Relaxed structures from a DFT study of B on Si's site next to O on N's site in Si3N4 (P63/m)

They can include metastable forms, forms that only their symmetry keeps from distorting, and reference structures, such as a clean host or a free molecule. Many lattices were held, and may come from another functional. Learned potentials proposed many of the starting structures, and made any amorphous part.

A supercell with the defect (1 B, 47 N, 1 O and 35 Si atoms), relaxed in r2SCAN:
84
Lattice="3.8027 -6.5865 -5.8122 3.8027 6.5865 -5.8122 7.6055 0 5.8122" pbc="T T T"
N 9.844 -0.238 -9.578
N 6.222 -1.964 -9.447
N 6.585 2.195 -9.438
Si 9.993 -1.167 -8.088
Si 5.395 -1.515 -7.988
Si 7.4 2.694 -7.985
N 9.999 -0.228 -6.601
Si 9.824 1.496 -6.56
Si 7.807 -2.692 -6.544
N 6.23 -1.968 -6.537
Si 5.193 1.17 -6.533
N 6.594 2.201 -6.528
N 5.17 -4.558 -5.085
Si 3.581 -3.885 -5.082
N 3.799 -2.173 -5.067
N 8.619 -2.189 -5.093
N 11.404 -2.2 -5.103
Si 5.398 -1.514 -5.083
Si 12.991 -1.517 -5.088
Si 10.02 -1.162 -5.12
N 5.222 0.214 -5.086
N 12.821 0.21 -5.084
N 8.992 1.902 -5.096
Si 7.436 2.648 -5.088
O 7.774 4.26 -5.084
N 4.821 4.521 -5.086
B 5.68 5.718 -5.085
Si 5.994 -5.078 -3.659
N 3.809 2.213 -3.656
N 7.595 -4.41 -3.637
N 10.387 -4.419 -3.636
Si 7.813 -2.686 -3.633
N 6.232 -1.966 -3.628
N 2.391 -0.202 -3.573
N 10.006 -0.224 -3.644
Si 5.189 1.169 -3.639
Si 12.797 1.16 -3.629
Si 9.826 1.498 -3.635
N 6.596 2.192 -3.647
N 11.411 2.191 -3.629
Si 4.012 3.932 -3.645
N 10.046 4.621 -3.627
N 5.179 -4.613 -2.19
Si 11.198 -3.914 -2.179
N 8.63 -2.185 -2.182
N 11.411 -2.197 -2.176
Si 5.397 -1.51 -2.177
Si 10.029 -1.158 -2.177
N 5.208 0.216 -2.186
N 12.826 0.215 -2.172
N 8.986 1.969 -2.182
Si 7.399 2.679 -2.188
N 4.81 4.387 -2.186
N 7.596 4.4 -2.238
Si 9.19 5.068 -2.186
N 3.799 -2.171 -2.121
Si 2.391 -1.151 -2.085
Si 8.987 -5.43 -0.727
N 7.606 -4.393 -0.727
N 10.387 -4.404 -0.724
Si 7.825 -2.676 -0.724
N 6.248 -1.959 -0.732
N 10.001 -0.201 -0.715
Si 5.181 1.146 -0.724
Si 2.191 1.508 -0.7
Si 9.823 1.526 -0.72
N 3.791 2.173 -0.728
N 6.587 2.172 -0.732
N 11.417 2.215 -0.706
Si 11.62 3.934 -0.717
N 10.022 4.617 -0.729
N 2.24 -0.235 -0.59
N 8.629 -2.173 0.735
Si 5.418 -1.536 0.726
N 5.198 0.178 0.723
N 8.982 1.967 0.735
Si 7.395 2.669 0.724
Si 10.023 -1.137 0.761
Si 7.822 -2.679 2.187
Si 5.179 1.143 2.172
Si 9.821 1.524 2.194
N 8.62 -2.187 3.641
N 5.201 0.205 3.63
N 8.984 1.974 3.644

A supercell with the defect (1 B, 47 N, 1 O and 35 Si atoms), relaxed in HSE06:
84
Lattice="3.8027 -6.5865 -5.8122 3.8027 6.5865 -5.8122 7.6055 0 5.8122" pbc="T T T"
N 9.839 -0.237 -9.579
N 6.221 -1.965 -9.448
N 6.585 2.195 -9.438
Si 9.992 -1.165 -8.089
Si 5.394 -1.516 -7.989
Si 7.399 2.695 -7.985
N 10.001 -0.227 -6.602
Si 9.826 1.497 -6.56
Si 7.807 -2.693 -6.544
N 6.23 -1.969 -6.539
Si 5.192 1.169 -6.532
N 6.595 2.198 -6.529
N 5.168 -4.557 -5.084
Si 3.579 -3.884 -5.083
N 3.798 -2.172 -5.067
N 8.619 -2.189 -5.093
N 11.403 -2.2 -5.105
Si 5.397 -1.516 -5.083
Si 12.99 -1.518 -5.089
Si 10.02 -1.161 -5.121
N 5.221 0.213 -5.084
N 12.821 0.209 -5.083
N 8.995 1.901 -5.096
Si 7.439 2.647 -5.089
O 7.777 4.257 -5.083
N 4.819 4.525 -5.086
B 5.676 5.72 -5.085
Si 5.993 -5.077 -3.658
N 3.81 2.214 -3.656
N 7.595 -4.412 -3.637
N 10.386 -4.418 -3.637
Si 7.814 -2.688 -3.632
N 6.232 -1.968 -3.629
N 2.389 -0.201 -3.573
N 10.007 -0.224 -3.645
Si 5.188 1.169 -3.638
Si 12.796 1.159 -3.628
Si 9.827 1.499 -3.634
N 6.597 2.19 -3.648
N 11.412 2.191 -3.628
Si 4.012 3.933 -3.645
N 10.047 4.62 -3.628
N 5.179 -4.611 -2.189
Si 11.198 -3.913 -2.18
N 8.63 -2.185 -2.181
N 11.41 -2.196 -2.177
Si 5.396 -1.512 -2.178
Si 10.029 -1.158 -2.177
N 5.208 0.215 -2.185
N 12.825 0.214 -2.171
N 8.987 1.971 -2.182
Si 7.398 2.68 -2.189
N 4.809 4.388 -2.185
N 7.595 4.401 -2.241
Si 9.19 5.066 -2.187
N 3.798 -2.17 -2.12
Si 2.391 -1.149 -2.085
Si 8.987 -5.431 -0.727
N 7.607 -4.393 -0.727
N 10.386 -4.404 -0.725
Si 7.827 -2.677 -0.724
N 6.248 -1.961 -0.733
N 10 -0.2 -0.716
Si 5.182 1.145 -0.723
Si 2.19 1.509 -0.698
Si 9.824 1.529 -0.72
N 3.791 2.171 -0.727
N 6.587 2.173 -0.733
N 11.418 2.215 -0.704
Si 11.62 3.935 -0.717
N 10.021 4.616 -0.731
N 2.235 -0.234 -0.588
N 8.63 -2.174 0.736
Si 5.419 -1.539 0.725
N 5.202 0.177 0.724
N 8.982 1.968 0.736
Si 7.394 2.67 0.723
Si 10.024 -1.135 0.761
Si 7.823 -2.68 2.188
Si 5.18 1.143 2.172
Si 9.822 1.526 2.195
N 8.62 -2.187 3.643
N 5.203 0.205 3.631
N 8.984 1.975 3.646

A supercell with the defect (1 B, 47 N, 1 O and 35 Si atoms), relaxed in PBEsol:
84
Lattice="3.8027 -6.5865 -5.8122 3.8027 6.5865 -5.8122 7.6055 0 5.8122" pbc="T T T"
N 9.853 -0.231 -9.582
N 6.235 -1.975 -9.448
N 6.57 2.192 -9.439
Si 10.003 -1.151 -8.088
Si 5.403 -1.53 -7.989
Si 7.384 2.695 -7.987
N 10.003 -0.212 -6.601
Si 9.816 1.514 -6.56
Si 7.824 -2.696 -6.544
N 6.241 -1.979 -6.538
Si 5.183 1.156 -6.533
N 6.578 2.201 -6.53
N 5.162 -4.548 -5.086
Si 3.565 -3.884 -5.083
N 3.799 -2.173 -5.067
N 8.634 -2.188 -5.093
N 11.405 -2.199 -5.103
Si 5.404 -1.531 -5.084
Si 12.999 -1.531 -5.087
Si 10.029 -1.148 -5.121
N 5.219 0.199 -5.086
N 12.815 0.197 -5.084
N 8.98 1.921 -5.096
Si 7.415 2.659 -5.088
O 7.742 4.282 -5.083
N 4.846 4.521 -5.086
B 5.704 5.718 -5.085
Si 5.991 -5.069 -3.659
N 3.811 2.213 -3.658
N 7.596 -4.411 -3.636
N 10.375 -4.421 -3.635
Si 7.829 -2.689 -3.632
N 6.241 -1.978 -3.628
N 2.398 -0.189 -3.571
N 10.009 -0.209 -3.645
Si 12.785 1.148 -3.629
Si 5.18 1.155 -3.638
Si 9.817 1.516 -3.635
N 6.58 2.192 -3.645
N 11.409 2.193 -3.629
Si 4.033 3.929 -3.647
N 10.048 4.607 -3.629
N 5.169 -4.605 -2.193
Si 11.184 -3.912 -2.179
N 8.642 -2.18 -2.18
N 11.412 -2.196 -2.177
Si 5.401 -1.527 -2.178
Si 10.039 -1.145 -2.177
N 5.205 0.201 -2.185
N 12.822 0.202 -2.173
N 8.976 1.981 -2.181
Si 7.382 2.683 -2.186
N 4.826 4.388 -2.185
N 7.596 4.401 -2.235
Si 9.197 5.052 -2.183
N 3.798 -2.173 -2.122
Si 2.402 -1.137 -2.085
Si 8.976 -5.442 -0.727
N 7.605 -4.391 -0.726
N 10.373 -4.407 -0.725
Si 7.838 -2.676 -0.723
N 6.249 -1.974 -0.73
N 10.006 -0.188 -0.715
Si 5.175 1.133 -0.723
Si 2.188 1.517 -0.699
Si 9.818 1.542 -0.72
N 3.793 2.171 -0.73
N 6.574 2.17 -0.73
N 11.418 2.214 -0.706
Si 11.64 3.932 -0.716
N 10.034 4.606 -0.728
N 2.249 -0.228 -0.585
N 8.641 -2.167 0.735
Si 5.414 -1.55 0.726
N 5.197 0.167 0.724
N 8.974 1.978 0.736
Si 7.38 2.672 0.725
Si 10.033 -1.123 0.762
Si 7.834 -2.68 2.186
Si 5.172 1.131 2.172
Si 9.817 1.539 2.194
N 8.633 -2.183 3.639
N 5.197 0.192 3.631
N 8.977 1.982 3.646

A supercell with the defect (1 B, 47 N, 1 O and 35 Si atoms), relaxed in RPBE:
84
Lattice="3.8027 -6.5865 -5.8122 3.8027 6.5865 -5.8122 7.6055 0 5.8122" pbc="T T T"
N 9.849 -0.231 -9.58
N 6.235 -1.971 -9.448
N 6.574 2.19 -9.439
Si 10.001 -1.153 -8.088
Si 5.403 -1.527 -7.989
Si 7.386 2.694 -7.987
N 9.999 -0.215 -6.601
Si 9.816 1.51 -6.56
Si 7.822 -2.694 -6.544
N 6.242 -1.974 -6.538
Si 5.186 1.158 -6.533
N 6.581 2.199 -6.53
N 5.163 -4.549 -5.085
Si 3.568 -3.884 -5.083
N 3.798 -2.172 -5.067
N 8.63 -2.185 -5.093
N 11.405 -2.199 -5.103
Si 5.405 -1.528 -5.084
Si 12.999 -1.529 -5.088
Si 10.027 -1.149 -5.121
N 5.225 0.201 -5.086
N 12.82 0.198 -5.084
N 8.978 1.914 -5.096
Si 7.418 2.657 -5.088
O 7.742 4.282 -5.084
N 4.843 4.519 -5.086
B 5.696 5.721 -5.085
Si 5.99 -5.07 -3.659
N 3.81 2.212 -3.658
N 7.596 -4.411 -3.636
N 10.378 -4.424 -3.635
Si 7.827 -2.688 -3.632
N 6.242 -1.973 -3.628
N 2.393 -0.191 -3.571
N 10.005 -0.211 -3.645
Si 12.788 1.149 -3.629
Si 5.182 1.157 -3.639
Si 9.817 1.512 -3.635
N 6.584 2.19 -3.646
N 11.409 2.192 -3.629
Si 4.03 3.929 -3.647
N 10.05 4.613 -3.629
N 5.169 -4.608 -2.192
Si 11.187 -3.914 -2.179
N 8.638 -2.178 -2.18
N 11.412 -2.196 -2.177
Si 5.402 -1.523 -2.178
Si 10.036 -1.146 -2.177
N 5.208 0.203 -2.186
N 12.827 0.203 -2.173
N 8.975 1.976 -2.181
Si 7.384 2.682 -2.186
N 4.822 4.39 -2.185
N 7.596 4.401 -2.236
Si 9.197 5.055 -2.183
N 3.798 -2.172 -2.122
Si 2.399 -1.138 -2.085
Si 8.979 -5.44 -0.727
N 7.605 -4.391 -0.726
N 10.377 -4.41 -0.725
Si 7.836 -2.675 -0.723
N 6.251 -1.967 -0.73
N 10.002 -0.19 -0.715
Si 5.177 1.134 -0.723
Si 2.188 1.516 -0.7
Si 9.817 1.539 -0.721
N 3.793 2.171 -0.73
N 6.578 2.167 -0.731
N 11.417 2.213 -0.706
Si 11.637 3.932 -0.716
N 10.034 4.61 -0.728
N 2.246 -0.228 -0.587
N 8.637 -2.165 0.735
Si 5.416 -1.547 0.726
N 5.198 0.169 0.724
N 8.973 1.972 0.735
Si 7.383 2.67 0.725
Si 10.03 -1.124 0.762
Si 7.832 -2.679 2.186
Si 5.174 1.132 2.172
Si 9.816 1.536 2.194
N 8.63 -2.181 3.639
N 5.201 0.194 3.631
N 8.976 1.978 3.646
